Relaxed structures from a DFT study of La(iPrCp)3 adsorbed on bare Cu(111)

They can include metastable forms and reference structures, such as a clean host or a free molecule. Learned potentials proposed many of the starting structures, and made any amorphous part.

The free adsorbate (C24H33La), relaxed in r2SCAN+rVV10:
58
C24H33La
La 0.191 0.403 -0.463
C -0.828 2.417 1.237
C 0.336 1.967 1.908
C 1.617 2.751 2.039
C 2.403 2.725 0.722
C 2.492 2.256 3.185
C 0.073 0.658 2.373
C -1.237 0.301 1.986
C -1.798 1.395 1.289
H -0.951 3.388 0.777
H 1.345 3.793 2.241
H 3.3 3.347 0.77
H 1.798 3.089 -0.114
H 2.741 1.705 0.501
H 2.831 1.233 3
H 3.379 2.882 3.292
H 1.947 2.263 4.13
H 0.752 0.04 2.94
H -1.738 -0.627 2.226
H -2.802 1.452 0.893
C -0.332 0.431 -3.229
C -1.568 0.816 -2.653
C -2.804 -0.045 -2.598
C -2.664 -1.116 -1.509
C -4.076 0.767 -2.383
C -1.392 2.107 -2.105
C -0.058 2.511 -2.336
C 0.597 1.474 -3.038
H -0.146 -0.503 -3.742
H -2.886 -0.564 -3.561
H -2.62 -0.648 -0.517
H -1.765 -1.722 -1.659
H -3.516 -1.799 -1.493
H -4.189 1.534 -3.15
H -4.061 1.264 -1.41
H -4.956 0.121 -2.409
H -2.147 2.69 -1.599
H 0.367 3.468 -2.07
H 1.621 1.488 -3.386
C 1.021 -2.265 -1.005
C 1.212 -2.128 0.396
C 0.532 -2.912 1.487
C -0.842 -3.433 1.077
C 1.426 -4.077 1.931
C 2.276 -1.218 0.579
C 2.743 -0.805 -0.693
C 1.972 -1.461 -1.67
H 0.305 -2.917 -1.485
H 0.401 -2.249 2.351
H -0.759 -4.139 0.247
H -1.507 -2.625 0.764
H -1.318 -3.958 1.908
H 2.402 -3.718 2.26
H 0.966 -4.631 2.753
H 1.586 -4.767 1.1
H 2.684 -0.915 1.534
H 3.565 -0.129 -0.883
H 2.082 -1.36 -2.739

A slab (C24Cu108H33La), relaxed in r2SCAN+rVV10 with the first 54 atoms held:
166
Lattice="13.0813 0 0 -6.5407 11.3288 0 0 0 30" pbc="T T F"
Cu 2.907 0 5
Cu 7.267 0 5
Cu 11.628 0 5
Cu 0.727 1.259 5
Cu 5.087 1.259 5
Cu 9.448 1.259 5
Cu -1.454 2.518 5
Cu 2.907 2.518 5
Cu 7.267 2.518 5
Cu 0.727 3.776 5
Cu 5.087 3.776 5
Cu 9.448 3.776 5
Cu -1.454 5.035 5
Cu 2.907 5.035 5
Cu 7.267 5.035 5
Cu -3.634 6.294 5
Cu 0.727 6.294 5
Cu 5.087 6.294 5
Cu -1.454 7.553 5
Cu 2.907 7.553 5
Cu 7.267 7.553 5
Cu -3.634 8.811 5
Cu 0.727 8.811 5
Cu 5.087 8.811 5
Cu -5.814 10.07 5
Cu -1.454 10.07 5
Cu 2.907 10.07 5
Cu 1.454 0 7.056
Cu 5.814 0 7.056
Cu 10.174 0 7.056
Cu -0.727 1.259 7.056
Cu 3.634 1.259 7.056
Cu 7.994 1.259 7.056
Cu 1.454 2.518 7.056
Cu 5.814 2.518 7.056
Cu 10.174 2.518 7.056
Cu -0.727 3.776 7.056
Cu 3.634 3.776 7.056
Cu 7.994 3.776 7.056
Cu -2.907 5.035 7.056
Cu 1.454 5.035 7.056
Cu 5.814 5.035 7.056
Cu -0.727 6.294 7.056
Cu 3.634 6.294 7.056
Cu 7.994 6.294 7.056
Cu -2.907 7.553 7.056
Cu 1.454 7.553 7.056
Cu 5.814 7.553 7.056
Cu -5.087 8.811 7.056
Cu -0.727 8.811 7.056
Cu 3.634 8.811 7.056
Cu -2.907 10.07 7.056
Cu 1.454 10.07 7.056
Cu 5.814 10.07 7.056
Cu 2.186 1.242 9.09
Cu 6.533 1.246 9.096
Cu 10.889 1.232 9.128
Cu -0.003 2.5 9.093
Cu 4.358 2.505 9.101
Cu 8.72 2.498 9.115
Cu 2.176 3.76 9.098
Cu 6.533 3.77 9.095
Cu 10.892 3.762 9.094
Cu -0.009 5.02 9.1
Cu 4.353 5.022 9.099
Cu 8.707 5.031 9.091
Cu -2.19 6.28 9.099
Cu 2.168 6.273 9.097
Cu 6.531 6.284 9.101
Cu -0.012 7.532 9.097
Cu 4.348 7.537 9.091
Cu 8.714 7.541 9.102
Cu -2.187 8.797 9.101
Cu 2.168 8.79 9.09
Cu 6.536 8.797 9.094
Cu -4.362 10.057 9.096
Cu -0.006 10.05 9.095
Cu 4.356 10.068 9.122
Cu -2.182 11.314 9.101
Cu 2.176 11.324 9.113
Cu 6.525 11.316 9.117
Cu 0.758 1.246 11.112
Cu 5.073 1.239 11.147
Cu -1.444 2.525 11.097
Cu 2.909 2.499 11.14
Cu 7.231 2.51 11.124
Cu 0.728 3.764 11.138
Cu 5.073 3.761 11.145
Cu 9.431 3.79 11.113
Cu -1.464 5.024 11.146
Cu 2.898 5.015 11.141
Cu 7.253 5.02 11.144
Cu 0.715 6.272 11.145
Cu 5.076 6.268 11.142
Cu 9.436 6.281 11.146
Cu -1.466 7.527 11.145
Cu 2.891 7.516 11.13
Cu 7.26 7.528 11.146
Cu -3.638 8.787 11.146
Cu 0.702 8.778 11.138
Cu 5.087 8.768 11.112
Cu -1.467 10.043 11.145
Cu 2.864 10.017 11.103
Cu 7.283 10.033 11.129
Cu -3.635 11.305 11.144
Cu 0.685 11.302 11.125
Cu 9.407 1.247 11.192
Cu 5.11 11.29 11.213
H 11.691 2.012 13.235
C 11.064 1.124 13.331
H 3.894 8.366 13.325
C 9.638 1.118 13.479
H 8.996 1.992 13.472
C 4.992 11.143 13.641
H 6.031 10.856 13.703
H 1.493 3.866 13.788
C 2.721 11.147 13.907
H 0.794 1.517 14.008
C 3.875 10.34 14.022
H 3.178 2.068 14.099
H 1.705 10.832 14.1
H 7.728 3.821 14.155
C 3.906 8.868 14.316
H 6.074 8.684 14.423
H 10.264 3.639 14.469
H -0.095 3.803 14.549
H 7.837 5.537 14.492
H 1.753 8.588 14.482
C 0.958 3.538 14.685
H -2.7 5.34 14.823
C 1.163 2.044 14.904
C 2.66 1.727 15.002
C 7.715 4.559 14.964
C 5.189 8.418 15.006
H 2.834 0.655 15.107
H 5.191 7.332 15.118
C 2.662 8.389 15.055
H 2.715 7.311 15.218
C 10.2 4.369 15.289
H 7.349 1.773 15.399
H 6.731 4.517 15.433
H 1.346 4.115 15.529
H -5.991 10.649 15.841
H 3.101 2.231 15.866
H -2.065 4.193 15.999
C 8.828 4.303 15.975
H 2.567 8.876 16.032
H 5.284 8.863 16.002
La 10.685 1.138 16.099
C 0.431 1.523 16.116
C 7.954 1.851 16.292
C 0.239 0.161 16.445
C 8.668 2.995 16.712
H 8.802 5.104 16.724
C 8.145 0.826 17.247
C -0.086 2.283 17.201
H 1.157 11.171 17.218
H -0.069 3.361 17.281
C 12.7 0.08 17.715
C 9.298 2.669 17.941
C -0.571 1.395 18.188
H 5.909 10.499 18.244
C 8.97 1.337 18.275
H 9.908 3.341 18.53
H 12.071 1.675 19.134
H 9.276 0.81 19.169

A slab (C24Cu108H33La), relaxed in r2SCAN+rVV10 with the first 54 atoms held:
166
Lattice="13.0813 0 0 -6.5407 11.3288 0 0 0 30" pbc="T T F"
Cu 2.907 0 5
Cu 7.267 0 5
Cu 11.628 0 5
Cu 0.727 1.259 5
Cu 5.087 1.259 5
Cu 9.448 1.259 5
Cu -1.454 2.518 5
Cu 2.907 2.518 5
Cu 7.267 2.518 5
Cu 0.727 3.776 5
Cu 5.087 3.776 5
Cu 9.448 3.776 5
Cu -1.454 5.035 5
Cu 2.907 5.035 5
Cu 7.267 5.035 5
Cu -3.634 6.294 5
Cu 0.727 6.294 5
Cu 5.087 6.294 5
Cu -1.454 7.553 5
Cu 2.907 7.553 5
Cu 7.267 7.553 5
Cu -3.634 8.811 5
Cu 0.727 8.811 5
Cu 5.087 8.811 5
Cu -5.814 10.07 5
Cu -1.454 10.07 5
Cu 2.907 10.07 5
Cu 1.454 0 7.056
Cu 5.814 0 7.056
Cu 10.174 0 7.056
Cu -0.727 1.259 7.056
Cu 3.634 1.259 7.056
Cu 7.994 1.259 7.056
Cu 1.454 2.518 7.056
Cu 5.814 2.518 7.056
Cu 10.174 2.518 7.056
Cu -0.727 3.776 7.056
Cu 3.634 3.776 7.056
Cu 7.994 3.776 7.056
Cu -2.907 5.035 7.056
Cu 1.454 5.035 7.056
Cu 5.814 5.035 7.056
Cu -0.727 6.294 7.056
Cu 3.634 6.294 7.056
Cu 7.994 6.294 7.056
Cu -2.907 7.553 7.056
Cu 1.454 7.553 7.056
Cu 5.814 7.553 7.056
Cu -5.087 8.811 7.056
Cu -0.727 8.811 7.056
Cu 3.634 8.811 7.056
Cu -2.907 10.07 7.056
Cu 1.454 10.07 7.056
Cu 5.814 10.07 7.056
Cu 2.171 1.248 9.101
Cu 6.529 1.248 9.1
Cu 10.888 1.238 9.097
Cu -0.012 2.502 9.095
Cu 4.352 2.507 9.103
Cu 8.709 2.498 9.098
Cu 2.173 3.762 9.097
Cu 6.535 3.763 9.103
Cu 10.889 3.755 9.092
Cu -0.004 5.03 9.118
Cu 4.36 5.023 9.095
Cu 8.715 5.019 9.095
Cu -2.18 6.287 9.121
Cu 2.166 6.28 9.111
Cu 6.54 6.279 9.101
Cu -0.012 7.53 9.122
Cu 4.367 7.538 9.089
Cu 8.715 7.541 9.098
Cu -2.181 8.791 9.118
Cu 2.176 8.798 9.087
Cu 6.538 8.799 9.101
Cu -4.368 10.062 9.097
Cu -0.014 10.063 9.088
Cu 4.355 10.055 9.098
Cu -2.195 11.325 9.092
Cu 2.17 11.315 9.1
Cu 6.533 11.315 9.1
Cu 0.714 1.234 11.144
Cu 5.074 1.246 11.148
Cu 9.433 1.237 11.145
Cu 2.899 2.494 11.149
Cu 11.611 2.478 11.131
Cu 0.724 3.731 11.124
Cu 9.421 3.745 11.135
Cu 5.084 3.754 11.147
Cu -1.488 4.974 11.112
Cu 2.921 4.998 11.123
Cu 7.255 5.012 11.147
Cu 5.084 6.274 11.138
Cu 9.415 6.27 11.128
Cu 7.256 7.534 11.145
Cu 2.929 7.551 11.101
Cu -3.662 8.803 11.134
Cu 0.734 8.834 11.081
Cu 5.086 8.796 11.142
Cu -1.475 10.081 11.117
Cu 2.904 10.058 11.143
Cu 7.254 10.054 11.143
Cu -3.649 11.314 11.145
Cu 0.714 11.324 11.145
Cu 5.074 11.306 11.143
Cu 7.255 2.496 11.15
Cu 0.742 6.265 11.187
Cu -1.485 7.542 11.201
H -0.229 8.61 13.318
C 0.586 6.52 13.435
H 1.657 6.684 13.382
C -0.417 7.546 13.41
H -1.537 2.818 13.754
H 9.797 4.608 13.825
C -0.054 5.311 13.835
H 4.875 6.143 13.826
C -1.644 6.953 13.798
H 0.438 4.356 13.947
H -2.587 7.472 13.905
H 2.643 10.535 13.997
C -1.419 5.574 14.07
H 0.16 10.563 14.08
H 2.745 4.977 14.204
H 7.894 1.316 14.527
H 4.836 3.742 14.462
H 3.706 7.3 14.458
H 2.035 8.961 14.478
C -2.466 4.612 14.563
C 11.137 3.188 14.7
C 4.27 6.395 14.702
C 2.104 10.011 14.792
H 10.332 2.514 14.998
C 0.726 10.63 15.022
C 3.372 5.22 15.076
H -2.044 9.653 15.132
C 7.397 0.792 15.348
C 4.23 3.976 15.343
H 6.416 1.246 15.498
H -1.155 3.13 15.456
H 4.955 6.637 15.519
H 3.611 3.106 15.572
H 2.713 10.053 15.699
H -3.439 6.121 15.817
C 10.039 5.107 15.894
C -1.407 9.498 15.994
La 0.073 7.073 16.13
C -0.054 9.898 16.082
H 4.898 4.149 16.191
H 9.233 4.455 16.239
H 7.983 0.935 16.261
H 1.134 3.75 16.312
C 2.487 5.515 16.263
H -2.27 5.088 16.679
C 1.462 4.677 16.764
H 3.335 7.399 17.106
C 2.624 6.589 17.184
C -1.78 8.889 17.213
C 0.405 9.535 17.378
H -2.761 8.501 17.457
H 1.395 9.716 17.774
C 0.994 5.21 17.99
C -0.66 8.922 18.075
C 1.721 6.389 18.255
H 0.236 4.771 18.625
H 1.609 7.029 19.117
H -0.628 8.555 19.091

A slab (C24Cu108H33La), relaxed in r2SCAN+rVV10 with the first 54 atoms held:
166
Lattice="13.0813 0 0 -6.5407 11.3288 0 0 0 30" pbc="T T F"
Cu 2.907 0 5
Cu 7.267 0 5
Cu 11.628 0 5
Cu 0.727 1.259 5
Cu 5.087 1.259 5
Cu 9.448 1.259 5
Cu -1.454 2.518 5
Cu 2.907 2.518 5
Cu 7.267 2.518 5
Cu 0.727 3.776 5
Cu 5.087 3.776 5
Cu 9.448 3.776 5
Cu -1.454 5.035 5
Cu 2.907 5.035 5
Cu 7.267 5.035 5
Cu -3.634 6.294 5
Cu 0.727 6.294 5
Cu 5.087 6.294 5
Cu -1.454 7.553 5
Cu 2.907 7.553 5
Cu 7.267 7.553 5
Cu -3.634 8.811 5
Cu 0.727 8.811 5
Cu 5.087 8.811 5
Cu -5.814 10.07 5
Cu -1.454 10.07 5
Cu 2.907 10.07 5
Cu 1.454 0 7.056
Cu 5.814 0 7.056
Cu 10.174 0 7.056
Cu -0.727 1.259 7.056
Cu 3.634 1.259 7.056
Cu 7.994 1.259 7.056
Cu 1.454 2.518 7.056
Cu 5.814 2.518 7.056
Cu 10.174 2.518 7.056
Cu -0.727 3.776 7.056
Cu 3.634 3.776 7.056
Cu 7.994 3.776 7.056
Cu -2.907 5.035 7.056
Cu 1.454 5.035 7.056
Cu 5.814 5.035 7.056
Cu -0.727 6.294 7.056
Cu 3.634 6.294 7.056
Cu 7.994 6.294 7.056
Cu -2.907 7.553 7.056
Cu 1.454 7.553 7.056
Cu 5.814 7.553 7.056
Cu -5.087 8.811 7.056
Cu -0.727 8.811 7.056
Cu 3.634 8.811 7.056
Cu -2.907 10.07 7.056
Cu 1.454 10.07 7.056
Cu 5.814 10.07 7.056
Cu 2.171 1.246 9.096
Cu 6.533 1.245 9.1
Cu 10.889 1.24 9.093
Cu -0.011 2.501 9.092
Cu 4.355 2.508 9.096
Cu 8.711 2.496 9.092
Cu 2.174 3.764 9.093
Cu 6.536 3.762 9.101
Cu 10.9 3.769 9.114
Cu -0.01 5.034 9.145
Cu 4.36 5.024 9.094
Cu 8.71 5.017 9.09
Cu -2.185 6.27 9.108
Cu 2.164 6.283 9.117
Cu 6.537 6.281 9.102
Cu 0.001 7.536 9.108
Cu 4.36 7.538 9.094
Cu 8.711 7.545 9.089
Cu -2.188 8.798 9.097
Cu 2.18 8.8 9.094
Cu 6.534 8.799 9.102
Cu -4.371 10.062 9.099
Cu -0.01 10.063 9.092
Cu 4.354 10.055 9.102
Cu -2.192 11.321 9.097
Cu 2.172 11.312 9.102
Cu 6.53 11.313 9.098
Cu 0.72 1.222 11.137
Cu 5.078 1.241 11.14
Cu 9.435 1.238 11.145
Cu 2.907 2.483 11.13
Cu 7.252 2.496 11.145
Cu 11.612 2.47 11.122
Cu 0.73 3.716 11.111
Cu 9.41 3.744 11.117
Cu 5.082 3.753 11.141
Cu 2.917 5.008 11.115
Cu 7.247 5.014 11.146
Cu 5.08 6.276 11.145
Cu 9.396 6.281 11.104
Cu 7.248 7.537 11.146
Cu -1.473 7.554 11.103
Cu 2.924 7.553 11.129
Cu -3.653 8.794 11.136
Cu 0.735 8.839 11.111
Cu 5.082 8.796 11.146
Cu 7.257 10.049 11.144
Cu -1.465 10.062 11.13
Cu 2.905 10.06 11.149
Cu -3.646 11.308 11.14
Cu 0.718 11.323 11.146
Cu 5.077 11.305 11.145
Cu -1.486 4.994 11.192
Cu 0.753 6.308 11.205
H -1.277 7.331 13.217
H 2.801 4.258 13.312
C -0.722 6.394 13.315
H -2.36 4.863 13.475
C -1.301 5.093 13.478
C 0.666 6.29 13.619
H 1.353 7.122 13.675
H -1.835 10.727 13.758
C -0.266 4.22 13.904
C 0.944 4.944 14.004
H 0.044 9.159 13.989
H 7.02 0.238 14.099
H -0.394 3.166 14.105
H 8.581 4.407 14.133
H 1.737 2.279 14.265
C 2.304 4.379 14.299
H 7.045 5.195 14.432
H -3.358 6.689 14.438
H -2.415 9.248 14.518
H 3.299 6.293 14.599
C -1.752 10.107 14.656
H 8.199 7.46 14.782
C 2.245 2.99 14.921
C 7.885 4.698 14.926
C -0.301 9.701 14.885
C 0.581 10.95 14.998
H 3.255 2.612 15.092
C 3.184 5.331 15.103
H 1.634 10.686 15.11
H 4.181 4.903 15.223
C 9.022 6.915 15.253
H 10.279 3.254 15.414
H 7.52 3.784 15.397
H -2.132 10.697 15.496
H 1.949 8.054 15.825
H 6.824 0.219 15.865
H 1.721 3.007 15.883
C 8.543 5.629 15.939
H -3.582 7.6 15.964
H 2.769 5.512 16.1
La -0.883 6.069 16.088
C -0.121 8.818 16.095
C 10.443 3.855 16.298
C 1.053 8.103 16.427
C 9.677 4.976 16.692
H 7.787 5.919 16.679
C -1.025 8.649 17.178
H -0.909 2.831 17.258
C -1.631 3.637 17.267
H -2.009 9.092 17.254
C 0.88 7.508 17.701
C -2.864 5.443 17.919
H 1.615 6.92 18.234
C -0.403 7.857 18.17
C -1.779 4.613 18.277
H -3.241 6.281 18.49
H -0.836 7.57 19.117
H -1.183 4.697 19.175

A slab (C24Cu108H33La), relaxed in r2SCAN+rVV10 with the first 54 atoms held:
166
Lattice="13.0813 0 0 -6.5407 11.3288 0 0 0 30" pbc="T T F"
Cu 2.907 0 5
Cu 7.267 0 5
Cu 11.628 0 5
Cu 0.727 1.259 5
Cu 5.087 1.259 5
Cu 9.448 1.259 5
Cu -1.454 2.518 5
Cu 2.907 2.518 5
Cu 7.267 2.518 5
Cu 0.727 3.776 5
Cu 5.087 3.776 5
Cu 9.448 3.776 5
Cu -1.454 5.035 5
Cu 2.907 5.035 5
Cu 7.267 5.035 5
Cu -3.634 6.294 5
Cu 0.727 6.294 5
Cu 5.087 6.294 5
Cu -1.454 7.553 5
Cu 2.907 7.553 5
Cu 7.267 7.553 5
Cu -3.634 8.811 5
Cu 0.727 8.811 5
Cu 5.087 8.811 5
Cu -5.814 10.07 5
Cu -1.454 10.07 5
Cu 2.907 10.07 5
Cu 1.454 0 7.056
Cu 5.814 0 7.056
Cu 10.174 0 7.056
Cu -0.727 1.259 7.056
Cu 3.634 1.259 7.056
Cu 7.994 1.259 7.056
Cu 1.454 2.518 7.056
Cu 5.814 2.518 7.056
Cu 10.174 2.518 7.056
Cu -0.727 3.776 7.056
Cu 3.634 3.776 7.056
Cu 7.994 3.776 7.056
Cu -2.907 5.035 7.056
Cu 1.454 5.035 7.056
Cu 5.814 5.035 7.056
Cu -0.727 6.294 7.056
Cu 3.634 6.294 7.056
Cu 7.994 6.294 7.056
Cu -2.907 7.553 7.056
Cu 1.454 7.553 7.056
Cu 5.814 7.553 7.056
Cu -5.087 8.811 7.056
Cu -0.727 8.811 7.056
Cu 3.634 8.811 7.056
Cu -2.907 10.07 7.056
Cu 1.454 10.07 7.056
Cu 5.814 10.07 7.056
Cu 2.173 1.241 9.097
Cu 10.901 1.247 9.089
Cu 6.535 1.254 9.109
Cu -0.001 2.504 9.099
Cu 4.354 2.503 9.096
Cu 8.704 2.503 9.107
Cu 2.174 3.762 9.096
Cu 6.543 3.768 9.143
Cu 10.896 3.764 9.097
Cu -0.001 5.022 9.098
Cu 4.354 5.023 9.099
Cu 8.708 5.028 9.106
Cu -2.181 6.281 9.093
Cu 2.173 6.285 9.097
Cu 6.538 6.278 9.114
Cu -0.008 7.538 9.1
Cu 4.351 7.546 9.094
Cu 8.712 7.546 9.095
Cu -2.19 8.794 9.103
Cu 2.17 8.799 9.101
Cu 6.529 8.803 9.095
Cu -4.37 10.056 9.103
Cu -0.015 10.05 9.091
Cu 4.353 10.06 9.101
Cu -2.191 11.307 9.092
Cu 2.171 11.311 9.09
Cu 6.533 11.316 9.101
Cu 0.714 1.239 11.143
Cu 5.052 1.216 11.114
Cu 9.463 1.21 11.105
Cu 2.878 2.492 11.132
Cu 11.623 2.493 11.136
Cu 0.714 3.757 11.139
Cu 5.04 3.754 11.127
Cu 9.461 3.764 11.104
Cu -1.455 5.024 11.136
Cu 2.879 5.019 11.13
Cu -3.615 6.312 11.117
Cu 0.715 6.276 11.144
Cu 5.063 6.29 11.122
Cu 2.892 7.535 11.141
Cu 7.261 7.566 11.133
Cu 0.716 8.785 11.142
Cu 5.076 8.796 11.144
Cu -1.465 10.046 11.146
Cu 2.9 10.042 11.143
Cu 7.257 10.058 11.146
Cu -3.65 11.308 11.147
Cu 0.719 11.278 11.111
Cu 5.084 11.305 11.146
Cu 7.252 2.473 11.177
Cu 7.274 5.071 11.192
Cu -1.455 7.54 11.15
Cu -3.641 8.803 11.151
H 9.137 3.829 13.293
H 7.543 1.64 13.382
C 7.207 2.673 13.413
C 8.053 3.829 13.384
H 4.595 6.065 13.526
C 7.264 4.952 13.736
C 5.901 3.116 13.78
H 3.208 4.023 13.832
H 7.633 5.962 13.85
H 5.039 2.475 13.892
H -1.636 4.081 13.967
C 5.935 4.509 14.004
H 1.079 9.778 13.962
H 5.979 0.255 14.264
H -0.246 3.074 14.332
C 4.793 5.405 14.393
H 9.912 2.077 14.455
H -1.293 9.269 14.55
H 1.912 11.194 14.596
C 3.511 4.639 14.684
H 11.291 1.078 14.829
C -0.988 3.738 14.782
C 1.156 10.438 14.83
H 2.694 5.333 14.892
H -3.104 5.59 15.135
H -0.473 4.614 15.183
C -0.206 11.046 15.155
C 10.586 1.786 15.273
H 6.058 6.912 15.343
C -1.225 9.929 15.419
H 3.632 3.987 15.555
C 5.175 6.312 15.564
H -2.217 10.338 15.617
H 1.527 9.843 15.669
H 4.356 6.994 15.801
C 11.296 3.013 15.861
H 10.017 1.244 16.037
H 4.458 1.774 16.099
La 7.611 3.25 16.112
C 9.74 5.112 16.076
C 6.379 0.678 16.317
H -0.922 9.335 16.285
H 5.377 5.721 16.468
H -1.082 2.647 16.619
C 10.312 3.915 16.564
C 5.367 1.605 16.66
C 8.826 5.598 17.04
H 8.256 6.514 16.967
C 7.358 0.744 17.345
H 8.252 0.139 17.404
C 9.743 3.668 17.841
C 5.712 2.229 17.884
C 8.834 4.708 18.137
C 6.941 1.686 18.313
H 5.12 2.966 18.411
H 9.989 2.833 18.485
H 8.266 4.816 19.051
H 7.47 1.945 19.218

A slab (C24Cu108H33La), relaxed in r2SCAN+rVV10 with the first 54 atoms held:
166
Lattice="13.0813 0 0 -6.5407 11.3288 0 0 0 30" pbc="T T F"
Cu 2.907 0 5
Cu 7.267 0 5
Cu 11.628 0 5
Cu 0.727 1.259 5
Cu 5.087 1.259 5
Cu 9.448 1.259 5
Cu -1.454 2.518 5
Cu 2.907 2.518 5
Cu 7.267 2.518 5
Cu 0.727 3.776 5
Cu 5.087 3.776 5
Cu 9.448 3.776 5
Cu -1.454 5.035 5
Cu 2.907 5.035 5
Cu 7.267 5.035 5
Cu -3.634 6.294 5
Cu 0.727 6.294 5
Cu 5.087 6.294 5
Cu -1.454 7.553 5
Cu 2.907 7.553 5
Cu 7.267 7.553 5
Cu -3.634 8.811 5
Cu 0.727 8.811 5
Cu 5.087 8.811 5
Cu -5.814 10.07 5
Cu -1.454 10.07 5
Cu 2.907 10.07 5
Cu 1.454 0 7.056
Cu 5.814 0 7.056
Cu 10.174 0 7.056
Cu -0.727 1.259 7.056
Cu 3.634 1.259 7.056
Cu 7.994 1.259 7.056
Cu 1.454 2.518 7.056
Cu 5.814 2.518 7.056
Cu 10.174 2.518 7.056
Cu -0.727 3.776 7.056
Cu 3.634 3.776 7.056
Cu 7.994 3.776 7.056
Cu -2.907 5.035 7.056
Cu 1.454 5.035 7.056
Cu 5.814 5.035 7.056
Cu -0.727 6.294 7.056
Cu 3.634 6.294 7.056
Cu 7.994 6.294 7.056
Cu -2.907 7.553 7.056
Cu 1.454 7.553 7.056
Cu 5.814 7.553 7.056
Cu -5.087 8.811 7.056
Cu -0.727 8.811 7.056
Cu 3.634 8.811 7.056
Cu -2.907 10.07 7.056
Cu 1.454 10.07 7.056
Cu 5.814 10.07 7.056
Cu 2.174 1.246 9.101
Cu 6.531 1.242 9.096
Cu 10.892 1.242 9.09
Cu -0.001 2.502 9.091
Cu 4.353 2.504 9.099
Cu 8.717 2.507 9.098
Cu 2.177 3.764 9.095
Cu 6.53 3.758 9.088
Cu 10.902 3.769 9.109
Cu -0.017 5.02 9.116
Cu 4.355 5.023 9.099
Cu 8.716 5.031 9.109
Cu -2.195 6.271 9.144
Cu 2.176 6.28 9.095
Cu 6.529 6.287 9.089
Cu -0.007 7.539 9.094
Cu 4.355 7.542 9.099
Cu 8.718 7.531 9.119
Cu -2.19 8.8 9.096
Cu 2.175 8.798 9.097
Cu 6.532 8.805 9.094
Cu -4.37 10.059 9.097
Cu -0.01 10.057 9.097
Cu 4.353 10.058 9.1
Cu -2.191 11.317 9.096
Cu 2.17 11.313 9.096
Cu 6.533 11.318 9.101
Cu 0.723 1.233 11.145
Cu 5.077 1.241 11.138
Cu 9.441 1.231 11.132
Cu 2.9 2.495 11.144
Cu 7.253 2.497 11.127
Cu 11.637 2.466 11.11
Cu 0.732 3.742 11.129
Cu 9.436 3.748 11.108
Cu 5.068 3.753 11.14
Cu 2.898 5.014 11.138
Cu 7.214 5.014 11.098
Cu 0.728 6.278 11.125
Cu 5.065 6.277 11.144
Cu 2.898 7.536 11.136
Cu 7.232 7.544 11.123
Cu -1.452 7.562 11.123
Cu -3.646 8.809 11.137
Cu 0.725 8.801 11.127
Cu 5.071 8.795 11.142
Cu -1.465 10.065 11.135
Cu 2.896 10.053 11.142
Cu 7.255 10.052 11.141
Cu -3.643 11.312 11.143
Cu 0.718 11.311 11.136
Cu 5.078 11.303 11.144
Cu -1.44 5.01 11.207
Cu 9.414 6.291 11.209
H 9.572 3.867 13.16
C 10.045 4.827 13.377
H 0.204 8.323 13.445
H 7.821 2.356 13.589
H 8.287 6.211 13.563
H 1.154 5.904 13.725
C 9.351 6.038 13.68
H -0.92 4.223 13.761
C -1.682 4.991 13.799
H 5.783 1.016 14.008
H 5.726 3.539 14.141
H 10.331 1.891 14.168
C -2.803 6.926 14.269
C -1.544 6.293 14.359
H 7.246 0.13 14.455
C -0.041 8.319 14.514
C 7.436 2.286 14.621
H -3.029 7.934 14.583
C 6.625 0.992 14.707
H -0.905 8.972 14.653
H 7.092 4.447 14.766
C 0.926 6.014 14.792
C 6.542 3.501 14.869
C -0.307 6.89 14.988
H 0.807 8.748 15.053
C 9.971 2.042 15.179
H 0.793 5.009 15.204
H 1.798 6.464 15.27
C 8.621 2.249 15.546
H 6.232 0.85 15.719
H 6.104 3.472 15.871
H -0.498 6.964 16.07
La 9.844 4.708 16.172
C 10.761 2.039 16.349
H 11.831 1.882 16.39
H 7.839 7.459 16.529
C 8.583 2.358 16.962
C 8.429 6.883 17.229
H -2.69 7.929 17.191
H -0.543 5.316 17.326
C 9.899 2.223 17.455
H 7.696 2.499 17.564
C -3.306 7.13 17.581
H 6.988 5.348 17.951
C 7.983 5.77 17.974
H -1.231 3.994 18.313
H -0.566 7.727 18.267
C -0.727 4.965 18.352
H 10.188 2.232 18.496
C -2.912 6.171 18.547
H 0.26 4.797 18.79
C 9.055 5.333 18.785
C -1.54 5.995 19.148
C -0.775 7.311 19.256
H 9.031 4.503 19.478
H 0.184 7.162 19.756
H -1.346 8.053 19.815
H -1.675 5.592 20.158
